Relaxed structures from a DFT study of interstitial H near the interface of Si3N4 on the polar faces of GaN

They can include metastable forms and reference structures, such as a clean host or a free molecule. Learned potentials proposed many of the starting structures, and made any amorphous part.

A periodic cell (Ga75H22N146Si50, charge +1), relaxed in HSE06:
293
Lattice="11.4786 0 0 -0.4415 11.4701 0 -0.2932 -0.2245 23.9293" pbc="T T T"
H 7.335 10.255 0.049
N 0.003 6.619 0.539
N 9.161 4.384 0.673
N 6.938 1.966 0.836
N 3.787 2.713 0.812
N 0.703 3.527 0.793
N 6.1 4.976 0.755
N 2.117 8.863 0.839
N 4.275 11.09 0.762
N 1.627 0.435 0.865
N 3.014 5.769 0.875
N 8.273 7.353 0.925
N 5.22 8.073 0.896
N 10.473 9.643 0.852
N 10.021 1.2 0.952
N 7.384 10.379 1.049
Ga 3.325 0.894 1.443
Ga 8.725 2.544 1.403
Ga 5.576 3.226 1.436
Ga 10.935 4.87 1.408
Ga 4.707 6.262 1.418
Ga 1.746 7.031 1.373
Ga 10.107 7.828 1.364
Ga 0.787 10.183 1.413
Ga 6.47 0.186 1.487
Ga 0.371 1.671 1.452
Ga 2.52 4.079 1.451
Ga 7.822 5.563 1.452
Ga 3.869 9.334 1.487
Ga 6.951 8.586 1.578
Ga 9.167 10.883 1.559
N 8.72 2.516 3.349
N 10.935 4.816 3.332
N 10.076 7.832 3.327
N 6.503 0.2 3.409
N 3.44 0.941 3.396
N 0.323 1.738 3.405
N 5.619 3.246 3.361
N 2.53 3.991 3.394
N 7.844 5.545 3.372
N 4.782 6.304 3.382
N 1.661 7.083 3.355
N 3.878 9.361 3.407
N 0.776 10.118 3.385
N 6.962 8.601 3.479
N 9.172 10.897 3.465
Ga 1.653 0.44 4.021
Ga 6.957 1.991 4.029
Ga 3.853 2.724 4.035
Ga 0.773 3.508 4.03
Ga 9.179 4.284 4.018
Ga 6.074 5.029 4.026
Ga 2.99 5.795 3.983
Ga -0.081 6.586 4.025
Ga 8.321 7.329 4.032
Ga 2.091 8.855 4.032
Ga 10.515 9.612 4.046
Ga 10.053 1.233 4.052
Ga 5.189 8.071 4.067
Ga 7.397 10.401 4.079
Ga 4.3 11.151 4.067
N 2.999 5.795 5.943
N 1.667 0.448 5.982
N 10.064 1.223 5.997
N 6.973 1.979 5.967
N 3.876 2.737 5.977
N 0.786 3.508 5.973
N 9.193 4.275 5.954
N 6.092 5.023 5.959
N -0.089 6.572 5.967
N 8.319 7.338 5.967
N 5.2 8.086 5.995
N 2.109 8.867 5.975
N 10.513 9.632 5.984
N 7.413 10.405 6.006
N 4.317 11.154 6.002
Ga 6.524 0.199 6.637
Ga 3.423 0.96 6.639
Ga 0.36 1.727 6.646
Ga 8.736 2.493 6.614
Ga 5.64 3.244 6.613
Ga 2.555 4.02 6.613
Ga 10.96 4.785 6.613
Ga 7.858 5.55 6.58
Ga 4.758 6.291 6.605
Ga 1.692 7.076 6.598
Ga 10.082 7.861 6.626
Ga 6.975 8.608 6.601
Ga 3.872 9.363 6.621
Ga 0.794 10.142 6.649
Ga 9.191 10.901 6.635
N 7.864 5.562 8.508
N 4.775 6.283 8.546
N 1.705 7.08 8.534
N 6.984 8.618 8.534
N 6.529 0.19 8.582
N 3.434 0.963 8.586
N 0.378 1.724 8.609
N 8.741 2.496 8.555
N 5.649 3.236 8.552
N 2.566 4.014 8.563
N 10.98 4.786 8.555
N 10.096 7.894 8.565
N 3.882 9.352 8.554
N 0.808 10.143 8.608
N 9.2 10.903 8.586
Ga 9.192 4.301 9.138
Ga -0.062 6.595 9.149
Ga 8.323 7.348 9.135
Ga 5.222 8.076 9.148
Ga 10.074 1.224 9.203
Ga 6.975 1.978 9.199
Ga 3.883 2.746 9.229
Ga 6.114 5.015 9.166
Ga 3.003 5.795 9.203
Ga 2.126 8.848 9.224
Ga 7.43 10.391 9.199
Ga 4.301 11.134 9.193
Ga 1.696 0.439 9.296
Ga 0.823 3.511 9.251
Ga 10.535 9.672 9.294
N 8.345 7.373 11.044
N 10.059 1.243 11.136
N 9.196 4.343 11.055
N 6.141 4.98 11.11
N 3.007 5.799 11.144
N -0.058 6.63 11.064
N 5.248 8.044 11.078
N 4.273 11.086 11.122
N 6.986 1.96 11.157
N 3.892 2.753 11.177
N 0.829 3.528 11.242
N 2.15 8.82 11.171
N 7.427 10.391 11.16
N 1.715 0.426 11.273
N 10.553 9.738 11.319
Ga 6.474 0.153 11.713
Ga 8.768 2.565 11.687
Ga 10.959 4.864 11.652
Ga 7.868 5.621 11.722
Ga 4.799 6.251 11.703
Ga 10.094 7.893 11.734
Ga 7 8.585 11.705
Ga 0.347 1.712 11.848
Ga 5.663 3.215 11.775
Ga 1.678 7.045 11.815
Ga 3.931 9.274 11.752
Ga 3.489 0.96 11.873
Ga 2.607 4.053 11.925
Ga 9.126 10.999 11.862
Ga 0.936 10.094 11.991
H 0.191 1.541 13.394
N 6.119 0.01 13.545
H 3.767 1.124 13.451
N 8.94 2.959 13.531
N 10.807 5.19 13.586
N 8.095 5.776 13.634
N 5.041 6.098 13.591
N 10.014 7.807 13.629
N 7.005 8.282 13.594
N 1.417 7.115 13.74
N 4.087 8.661 13.736
N 2.967 4.292 13.797
N 9.037 -0.002 13.914
N 5.595 3.133 13.864
N 1.634 9.796 13.911
H -0.001 4.531 14
H 6.567 3.386 14.07
Si 9.162 4.571 14.072
Si 8.419 7.415 14.146
H 4.283 9.598 14.118
Si 5.522 7.602 14.188
Si 4.575 4.652 14.347
Si -0.203 6.825 14.258
H 0.488 2.692 14.437
Si 2.416 8.316 14.466
H 9.345 10.975 14.45
Si 5.634 1.343 14.57
Si 6.978 11.179 14.607
Si 8.854 1.717 14.68
N 0.593 3.401 15.166
Si 0.981 10.6 15.188
N 7.285 1.375 15.271
Si 2.211 3.927 15.274
N 1.603 0.81 15.423
N 10.746 10.647 15.558
N 9.219 4.315 15.739
N 10.138 1.837 15.845
N 3.415 2.769 15.839
N 4.694 0.484 15.891
N 5.721 7.652 15.899
N 8.491 7.86 15.851
N 6.616 10.18 15.918
N -0.369 6.772 16.007
Si -0.03 0.816 16.13
N 4.739 4.863 16.071
Si 3.071 1.2 16.244
Si 10.635 3.459 16.152
N 2.836 8.034 16.163
H 9.065 5.108 16.345
N 1.978 5.253 16.423
Si 7.062 8.594 16.428
N 1.334 10.044 16.84
Si 9.835 7.585 16.878
Si 4.41 7.946 16.893
Si 5.3 10.882 16.9
H 6.452 2.051 17.03
Si 4.592 3.371 16.959
Si 3.488 5.42 17.195
Si 0.513 5.75 17.152
Si -0.327 10.207 17.189
N 4.267 9.597 17.503
N 11.073 4.212 17.602
Si 2.537 9.174 17.569
N 5.746 2.382 17.692
N -0.081 0.349 17.836
H 6.824 6.083 17.843
N 2.626 1.389 17.884
N 10.361 8.932 17.882
N 6.874 0.144 18.145
N 9.422 6.453 18.087
N 4.099 6.725 18.102
N 7.106 8.786 18.142
N 3.583 4.035 18.195
H 2.122 0.635 18.321
H 8.703 2.196 18.559
N 0.618 6.747 18.588
Si 7.946 6.036 18.794
Si 7.404 10.387 18.835
Si 2.745 2.764 18.89
Si 10.052 3.929 19.018
Si 5.944 1.307 19.128
N 9.581 2.22 19.072
Si 10.414 0.707 19.168
N 8.362 4.468 19.343
N 2.126 8.861 19.308
Si 10.581 6.534 19.377
N 9.035 10.71 19.36
Si 10.153 9.329 19.58
Si 6.544 8.172 19.719
Si 4.302 6.328 19.822
N 5.04 -0.04 19.938
N 1.386 3.105 19.906
Si 1.617 7.288 19.924
N 3.854 2.299 20.095
N 10.938 4.985 20.066
N 5.437 4.942 20.199
N 6.419 2.522 20.347
N 2.59 5.902 20.275
N 7.52 6.892 20.25
N 9.911 7.818 20.298
N 4.937 7.977 20.265
N 6.716 9.806 20.308
N 2.2 0.339 20.446
Si 7.1 4.1 20.423
N 0.007 9.926 20.549
Si 1.754 10.087 20.538
Si 1.155 4.694 20.589
Si 4.909 3.384 20.743
Si 3.826 0.739 20.779
N 11.079 1.048 20.786
Si 4.851 9.787 20.791
Si 1.207 1.656 20.913
H -0.362 10.736 21.049
N 0.692 7.361 21.546
Si 8.706 7.424 21.468
H 0.143 8.219 21.5
N 3.182 9.921 21.638
Si 9.689 1.435 21.723
Si 7.352 10.201 21.903
N 8.608 0.275 22.105
N 7.334 4.323 22.178
N 0.755 4.805 22.307
N 8.21 8.777 22.338
N 10.071 2.984 22.442
N 4.504 3.639 22.404
N 9.537 6.026 22.35
N 5.585 10.214 22.391
N 4.1 0.958 22.466
N 1.659 2.279 22.47
Si -0.176 6.222 22.633
H 5.454 6.151 22.58
Si 8.934 4.403 22.823
Si 5.751 4.748 22.926
Si 4.078 10.838 22.931
Si 3.4 2.407 23.011
Si 0.361 3.306 22.995
H 6.645 1.696 23.744
H 1.869 8.64 23.748
H 7.935 7.307 23.846
H 4.978 7.9 23.808
H 10.036 9.452 23.768
H 9.609 0.81 23.881

A periodic cell (Ga75H22N146Si50, net moment 1 μB), relaxed in HSE06:
293
Lattice="11.4786 0 0 -0.4415 11.4701 0 -0.2932 -0.2245 23.9293" pbc="T T T"
H 7.405 10.302 0.069
N 0.012 6.632 0.543
N 9.168 4.41 0.698
N 3.799 2.719 0.82
N 0.735 3.55 0.827
N 6.105 4.983 0.762
N 4.28 11.097 0.769
N 1.64 0.449 0.893
N 6.959 1.975 0.852
N 3.027 5.782 0.892
N 8.28 7.365 0.94
N 5.232 8.082 0.908
N 2.129 8.873 0.855
N 10.486 9.655 0.866
N 10.05 1.226 0.963
N 7.403 10.396 1.071
Ga 8.668 2.527 1.387
Ga 5.647 3.178 1.416
Ga 10.936 4.871 1.423
Ga 4.726 6.262 1.422
Ga 1.756 7.039 1.379
Ga 10.114 7.838 1.369
Ga 0.801 10.196 1.427
Ga 6.507 0.269 1.463
Ga 3.345 0.907 1.453
Ga 0.387 1.694 1.473
Ga 2.549 4.086 1.465
Ga 7.823 5.568 1.462
Ga 3.887 9.349 1.498
Ga 6.962 8.609 1.583
Ga 9.184 10.916 1.565
N 10.947 4.828 3.35
N 10.086 7.842 3.337
N 6.513 0.193 3.425
N 3.454 0.95 3.411
N 0.342 1.749 3.428
N 8.75 2.524 3.375
N 5.621 3.265 3.381
N 2.543 4.003 3.412
N 7.852 5.554 3.387
N 4.793 6.317 3.393
N 1.669 7.093 3.366
N 3.887 9.368 3.42
N 0.788 10.127 3.401
N 6.975 8.61 3.488
N 9.189 10.911 3.477
Ga 1.67 0.451 4.027
Ga 6.969 1.998 3.999
Ga 3.873 2.737 4.039
Ga 0.786 3.522 4.037
Ga 9.188 4.287 4.021
Ga 6.08 5.031 4.029
Ga 3.003 5.806 3.985
Ga -0.072 6.596 4.031
Ga 8.329 7.336 4.034
Ga 2.103 8.864 4.037
Ga 10.065 1.25 4.06
Ga 5.202 8.081 4.07
Ga 10.524 9.624 4.05
Ga 7.407 10.415 4.078
Ga 4.321 11.161 4.069
N 1.676 0.455 5.994
N 10.076 1.229 6.012
N 6.981 1.986 5.965
N 3.883 2.743 5.99
N 0.796 3.518 5.986
N 9.201 4.286 5.967
N 6.1 5.034 5.971
N 3.008 5.804 5.953
N -0.08 6.581 5.977
N 8.328 7.346 5.975
N 5.21 8.095 6.003
N 2.118 8.874 5.985
N 10.522 9.638 5.993
N 7.425 10.411 6.014
N 4.324 11.16 6.013
Ga 6.534 0.21 6.63
Ga 3.434 0.967 6.641
Ga 0.37 1.735 6.649
Ga 8.741 2.5 6.609
Ga 5.652 3.248 6.607
Ga 2.565 4.027 6.616
Ga 10.967 4.793 6.616
Ga 7.866 5.558 6.582
Ga 4.768 6.299 6.607
Ga 1.7 7.083 6.6
Ga 10.089 7.868 6.628
Ga 6.985 8.617 6.602
Ga 3.882 9.371 6.623
Ga 9.2 10.909 6.637
Ga 0.803 10.149 6.65
N 7.869 5.568 8.515
N 1.711 7.085 8.54
N 6.989 8.623 8.54
N 6.535 0.195 8.584
N 3.44 0.967 8.593
N 0.385 1.73 8.617
N 8.747 2.502 8.558
N 5.655 3.241 8.555
N 2.572 4.02 8.571
N 10.986 4.792 8.563
N 4.781 6.289 8.552
N 10.101 7.899 8.572
N 3.888 9.357 8.56
N 0.813 10.148 8.614
N 9.207 10.908 8.593
Ga 9.197 4.306 9.137
Ga 8.327 7.353 9.136
Ga 5.227 8.081 9.149
Ga 10.079 1.23 9.201
Ga 6.981 1.982 9.196
Ga 3.89 2.752 9.227
Ga 6.12 5.019 9.165
Ga 3.009 5.801 9.204
Ga -0.057 6.601 9.151
Ga 2.132 8.854 9.224
Ga 7.435 10.397 9.198
Ga 4.309 11.14 9.192
Ga 1.702 0.444 9.296
Ga 0.829 3.516 9.253
Ga 10.54 9.678 9.295
N 8.346 7.376 11.047
N 10.062 1.246 11.137
N 9.199 4.347 11.057
N 6.144 4.983 11.113
N 3.01 5.804 11.146
N -0.056 6.635 11.067
N 5.25 8.046 11.081
N 4.277 11.089 11.125
N 6.989 1.962 11.158
N 3.896 2.756 11.178
N 0.832 3.532 11.246
N 2.153 8.824 11.173
N 7.429 10.394 11.163
N 1.718 0.429 11.274
N 10.556 9.742 11.322
Ga 6.477 0.157 11.715
Ga 8.77 2.568 11.684
Ga 10.961 4.868 11.654
Ga 7.871 5.623 11.724
Ga 4.802 6.253 11.704
Ga 10.094 7.897 11.733
Ga 7.002 8.588 11.706
Ga 0.35 1.715 11.848
Ga 5.667 3.217 11.775
Ga 1.679 7.049 11.815
Ga 3.933 9.277 11.752
Ga 3.492 0.963 11.872
Ga 2.611 4.056 11.923
Ga 9.128 11.002 11.862
Ga 0.939 10.098 11.991
H 0.192 1.537 13.391
N 6.12 0.013 13.549
H 3.765 1.126 13.451
N 8.936 2.96 13.529
N 10.804 5.196 13.587
N 8.094 5.775 13.638
N 5.043 6.097 13.593
N 10.007 7.812 13.627
N 7.002 8.282 13.594
N 1.412 7.117 13.738
N 4.085 8.661 13.736
N 2.976 4.292 13.791
N 9.034 -0.004 13.913
N 5.6 3.133 13.866
N 1.636 9.794 13.906
H -0.002 4.538 14.003
H 6.573 3.385 14.072
Si 9.162 4.569 14.075
Si 8.414 7.415 14.147
H 4.28 9.596 14.12
Si 5.519 7.602 14.189
Si 4.581 4.65 14.348
Si -0.209 6.833 14.257
H 0.5 2.685 14.427
H 9.344 10.973 14.448
Si 2.414 8.314 14.466
Si 5.634 1.344 14.575
Si 6.977 11.181 14.611
Si 8.857 1.717 14.677
N 0.599 3.403 15.146
Si 0.975 10.589 15.184
N 7.289 1.376 15.275
Si 2.214 3.931 15.265
N 1.598 0.799 15.421
N 10.741 10.632 15.547
N 9.224 4.305 15.74
N 10.157 1.834 15.818
N 3.409 2.766 15.833
N 4.688 0.481 15.89
N 5.713 7.652 15.899
N 8.48 7.857 15.851
N 6.609 10.181 15.921
N -0.373 6.792 16.003
Si -0.034 0.798 16.131
Si 10.651 3.456 16.146
N 4.739 4.856 16.073
Si 3.062 1.198 16.243
N 2.832 8.029 16.159
H 9.074 5.098 16.347
N 1.983 5.27 16.399
Si 7.053 8.593 16.43
N 1.321 10.02 16.829
Si 9.819 7.579 16.883
Si 4.402 7.941 16.894
Si 5.288 10.879 16.905
Si 4.578 3.366 16.962
H 6.442 2.051 17.05
Si 0.523 5.77 17.138
Si 3.483 5.418 17.19
Si -0.338 10.186 17.181
N 4.255 9.591 17.501
N -0.376 4.249 17.57
Si 2.527 9.168 17.573
N 5.723 2.376 17.7
N -0.084 0.316 17.83
H 6.819 6.065 17.839
N 2.6 1.387 17.878
N 10.327 8.933 17.883
N 9.41 6.439 18.086
N 4.092 6.718 18.099
N 7.087 8.783 18.142
N 6.835 0.138 18.157
N 3.557 4.03 18.186
H 2.078 0.639 18.306
H 8.719 2.213 18.414
N 0.614 6.763 18.578
N 9.648 2.244 18.821
Si 7.934 6.009 18.798
Si 7.371 10.386 18.846
Si 2.731 2.755 18.896
Si 10.063 3.937 18.966
Si 10.393 0.729 19.139
Si 5.888 1.301 19.143
N 8.366 4.444 19.336
N 2.107 8.871 19.31
Si 10.579 6.532 19.372
N 8.999 10.73 19.371
Si 10.12 9.338 19.581
Si 6.524 8.153 19.713
Si 4.297 6.3 19.822
N 4.993 -0.07 19.942
N 1.388 3.099 19.923
Si 1.611 7.29 19.924
N 10.939 4.977 20.048
N 3.881 2.273 20.056
N 5.439 4.921 20.184
N 7.511 6.881 20.242
N 2.581 5.899 20.267
N 9.898 7.817 20.289
N 4.916 7.955 20.263
N 6.683 9.782 20.308
N 6.407 2.492 20.359
Si 7.134 4.043 20.444
N 2.151 0.349 20.454
N -0.035 9.945 20.549
Si 1.716 10.095 20.546
Si 1.149 4.69 20.599
Si 4.907 3.376 20.744
Si 3.785 0.729 20.782
N 10.99 1.09 20.778
Si 4.797 9.76 20.791
Si 1.142 1.657 20.937
H -0.4 10.774 21.024
N 0.683 7.368 21.533
Si 8.704 7.394 21.46
H 0.125 8.22 21.486
Si 9.504 1.65 21.564
N 3.14 9.912 21.646
Si 7.279 10.105 21.918
N 8.466 0.273 22.191
N 7.351 4.319 22.183
N 0.767 4.819 22.313
N 8.198 8.744 22.331
N 4.491 3.635 22.395
N 9.544 6.036 22.35
N 5.539 10.169 22.39
N 4.063 0.947 22.459
N 1.64 2.282 22.482
N 10.111 3.034 22.518
H 7.679 0.804 22.584
H 5.46 6.123 22.57
Si -0.17 6.229 22.64
Si 8.953 4.408 22.852
Si 5.761 4.724 22.936
Si 4.052 10.839 22.945
Si 3.396 2.404 23.025
Si 0.361 3.324 23.028
H 4.989 7.911 23.821
H 1.881 8.657 23.764
H 10.066 9.471 23.782
H 9.711 0.873 23.885
H 7.941 7.307 23.86

A periodic cell (Ga75H22N146Si50, net moment 1 μB), relaxed in HSE06:
293
Lattice="11.4786 0 0 -0.4415 11.4701 0 -0.2932 -0.2245 23.9293" pbc="T T T"
H 7.332 10.333 0.071
N 0.001 6.622 0.539
N 9.155 4.394 0.696
N 6.937 1.972 0.842
N 3.784 2.718 0.812
N 0.721 3.539 0.815
N 6.096 4.98 0.75
N 2.115 8.87 0.844
N 4.269 11.098 0.774
N 1.628 0.442 0.888
N 3.015 5.778 0.889
N 8.269 7.362 0.926
N 5.218 8.082 0.898
N 10.47 9.651 0.853
N 10.03 1.213 0.956
N 7.377 10.392 1.076
Ga 3.326 0.904 1.446
Ga 0.369 1.685 1.448
Ga 8.733 2.551 1.395
Ga 5.574 3.232 1.426
Ga 10.934 4.87 1.407
Ga 7.819 5.572 1.444
Ga 4.712 6.268 1.41
Ga 1.74 7.035 1.368
Ga 10.101 7.833 1.351
Ga 0.783 10.189 1.413
Ga 6.462 0.198 1.496
Ga 2.519 4.084 1.45
Ga 3.868 9.34 1.489
Ga 9.166 10.904 1.546
Ga 6.952 8.596 1.572
N 10.935 4.822 3.339
N 10.076 7.838 3.325
N 6.499 0.209 3.421
N 3.441 0.948 3.404
N 0.324 1.745 3.413
N 8.719 2.52 3.353
N 5.619 3.252 3.36
N 2.533 3.998 3.401
N 7.842 5.552 3.374
N 4.784 6.312 3.382
N 1.659 7.089 3.358
N 3.877 9.366 3.413
N 0.776 10.122 3.39
N 6.961 8.608 3.48
N 9.173 10.904 3.465
Ga 1.652 0.447 4.016
Ga 10.053 1.239 4.047
Ga 6.958 2 4.027
Ga 3.855 2.732 4.035
Ga 0.774 3.515 4.028
Ga 9.178 4.29 4.013
Ga 6.074 5.034 4.021
Ga 2.992 5.802 3.977
Ga -0.083 6.592 4.022
Ga 8.32 7.335 4.025
Ga 2.09 8.86 4.031
Ga 10.512 9.617 4.041
Ga 5.191 8.077 4.065
Ga 7.399 10.408 4.074
Ga 4.298 11.157 4.07
N 3 5.8 5.944
N 1.667 0.452 5.984
N 10.064 1.227 5.998
N 6.972 1.984 5.969
N 3.877 2.741 5.981
N 0.788 3.513 5.976
N 9.192 4.279 5.955
N 6.092 5.027 5.96
N -0.089 6.577 5.968
N 8.319 7.342 5.966
N 5.201 8.09 5.997
N 2.11 8.871 5.978
N 10.512 9.635 5.984
N 7.413 10.409 6.006
N 4.317 11.157 6.007
Ga 6.524 0.203 6.635
Ga 3.423 0.964 6.638
Ga 0.361 1.731 6.643
Ga 8.737 2.498 6.612
Ga 5.641 3.248 6.613
Ga 2.556 4.024 6.611
Ga 10.96 4.789 6.61
Ga 7.858 5.554 6.577
Ga 4.759 6.295 6.603
Ga 1.692 7.079 6.596
Ga 10.081 7.865 6.623
Ga 6.976 8.613 6.598
Ga 3.872 9.366 6.621
Ga 0.794 10.145 6.645
Ga 9.191 10.905 6.632
N 7.864 5.564 8.507
N 4.777 6.285 8.546
N 1.706 7.081 8.534
N 6.985 8.62 8.534
N 6.53 0.192 8.582
N 3.435 0.964 8.587
N 0.378 1.727 8.608
N 8.742 2.499 8.555
N 5.65 3.238 8.553
N 2.567 4.016 8.564
N 10.981 4.788 8.554
N 10.097 7.896 8.566
N 3.883 9.354 8.555
N 0.808 10.143 8.607
N 9.201 10.905 8.585
Ga 9.193 4.304 9.137
Ga -0.061 6.597 9.148
Ga 8.323 7.349 9.135
Ga 5.223 8.078 9.148
Ga 10.075 1.226 9.201
Ga 6.976 1.979 9.198
Ga 3.884 2.748 9.23
Ga 6.116 5.017 9.168
Ga 3.005 5.797 9.204
Ga 2.127 8.85 9.223
Ga 7.431 10.393 9.2
Ga 4.303 11.136 9.194
Ga 1.696 0.44 9.293
Ga 0.825 3.513 9.251
Ga 10.535 9.675 9.294
N 8.345 7.372 11.043
N 10.06 1.242 11.134
N 9.198 4.345 11.053
N 6.143 4.98 11.113
N 3.01 5.8 11.144
N -0.057 6.631 11.063
N 5.25 8.043 11.078
N 4.276 11.085 11.124
N 6.987 1.959 11.155
N 3.894 2.752 11.176
N 0.832 3.529 11.242
N 2.152 8.82 11.169
N 7.428 10.392 11.16
N 1.714 0.424 11.266
N 10.554 9.739 11.318
Ga 6.476 0.154 11.718
Ga 8.769 2.567 11.685
Ga 10.961 4.864 11.657
Ga 7.871 5.62 11.729
Ga 4.801 6.251 11.709
Ga 10.093 7.892 11.734
Ga 7.002 8.584 11.707
Ga 0.349 1.711 11.847
Ga 5.665 3.213 11.779
Ga 1.679 7.046 11.816
Ga 3.933 9.273 11.755
Ga 3.486 0.957 11.874
Ga 2.612 4.053 11.927
Ga 9.127 10.999 11.868
Ga 0.939 10.093 11.994
H 3.738 1.112 13.446
H 0.198 1.533 13.388
N 8.937 2.96 13.526
N 6.128 0.017 13.552
N 10.808 5.192 13.587
N 8.1 5.773 13.64
N 5.049 6.097 13.594
N 10.012 7.808 13.626
N 7.007 8.28 13.592
N 1.417 7.114 13.736
N 4.09 8.66 13.735
N 2.984 4.292 13.793
N 9.043 -0.01 13.909
N 5.607 3.129 13.866
N 1.639 9.79 13.903
H 0.002 4.534 14.006
H 6.581 3.383 14.066
Si 9.167 4.567 14.079
H 4.283 9.595 14.122
Si 8.419 7.415 14.152
Si 5.526 7.603 14.194
Si -0.204 6.831 14.259
H 0.513 2.685 14.436
Si 4.588 4.649 14.352
H 9.355 10.971 14.447
Si 2.419 8.311 14.469
Si 5.654 1.346 14.588
Si 6.987 11.176 14.614
Si 8.87 1.715 14.676
N 0.609 3.409 15.149
Si 0.983 10.588 15.186
N 7.305 1.373 15.278
Si 2.223 3.934 15.271
N 1.61 0.797 15.418
N 10.749 10.63 15.547
N 9.231 4.3 15.742
N 10.175 1.834 15.803
N 3.42 2.767 15.833
N 4.701 0.484 15.892
N 5.723 7.654 15.902
N 8.488 7.859 15.854
N 6.618 10.179 15.923
N -0.364 6.792 16.002
Si -0.024 0.795 16.133
N 4.751 4.855 16.075
Si 3.071 1.199 16.243
Si 10.66 3.454 16.154
N 2.841 8.029 16.16
H 9.078 5.092 16.351
N 1.997 5.272 16.405
Si 7.062 8.594 16.444
N 1.331 10.019 16.827
Si 9.829 7.58 16.886
Si 4.411 7.944 16.898
Si 5.3 10.879 16.912
Si 4.591 3.364 16.965
H 6.457 2.05 17.057
Si 0.532 5.772 17.142
Si 3.497 5.418 17.197
Si -0.33 10.188 17.186
N 4.262 9.594 17.501
N -0.363 4.257 17.569
Si 2.535 9.17 17.577
N 5.736 2.373 17.703
N -0.068 0.321 17.827
H 6.83 6.052 17.826
N 2.614 1.387 17.878
N 10.345 8.926 17.885
N 9.416 6.439 18.085
N 4.105 6.721 18.104
N 6.847 0.135 18.161
N 3.573 4.029 18.191
N 7.092 8.786 18.155
H 2.079 0.645 18.3
H 8.709 2.219 18.438
N 0.618 6.764 18.581
N 9.665 2.255 18.768
Si 7.938 6.004 18.793
Si 2.74 2.755 18.898
Si 7.388 10.388 18.862
Si 10.072 3.932 18.964
Si 10.4 0.746 19.139
Si 5.91 1.294 19.148
N 8.372 4.441 19.34
N 2.117 8.869 19.312
N 9.019 10.731 19.339
Si 10.579 6.536 19.376
Si 10.128 9.34 19.585
Si 6.547 8.162 19.737
Si 4.307 6.316 19.83
N 1.395 3.103 19.915
Si 1.616 7.29 19.924
N 5.017 -0.066 19.956
N 10.944 4.98 20.046
N 3.874 2.276 20.072
N 5.442 4.929 20.202
N 7.513 6.865 20.238
N 2.59 5.904 20.272
N 9.892 7.819 20.297
N 4.934 7.965 20.275
N 6.721 9.791 20.339
N 6.405 2.498 20.356
Si 7.139 4.041 20.442
N 2.171 0.345 20.453
Si 1.726 10.094 20.546
Si 1.151 4.687 20.594
N -0.023 9.941 20.554
Si 4.909 3.378 20.739
Si 3.8 0.727 20.786
N 11.009 1.093 20.755
Si 4.842 9.768 20.814
Si 1.141 1.65 20.919
H -0.393 10.779 21.015
N 0.682 7.36 21.536
Si 8.694 7.377 21.471
H 0.124 8.213 21.49
Si 9.461 1.482 21.626
N 3.153 9.914 21.65
Si 7.364 10.152 21.961
N 7.345 4.303 22.19
N 8.674 0.125 22.272
N 0.765 4.803 22.311
N 9.544 6.004 22.346
N 4.495 3.63 22.4
N 8.148 8.673 22.376
N 5.557 10.174 22.416
N 4.08 0.951 22.471
N 1.635 2.273 22.475
N 10.093 2.992 22.517
H 5.456 6.143 22.574
Si -0.178 6.211 22.624
Si 8.963 4.369 22.829
Si 5.755 4.74 22.912
Si 4.061 10.829 22.936
Si 3.376 2.404 23.006
Si 0.329 3.301 23.004
H 6.652 1.688 23.751
H 7.929 7.35 23.846
H 4.983 7.922 23.811
H 1.868 8.651 23.752
H 10.041 9.476 23.769
H 9.625 0.811 23.879
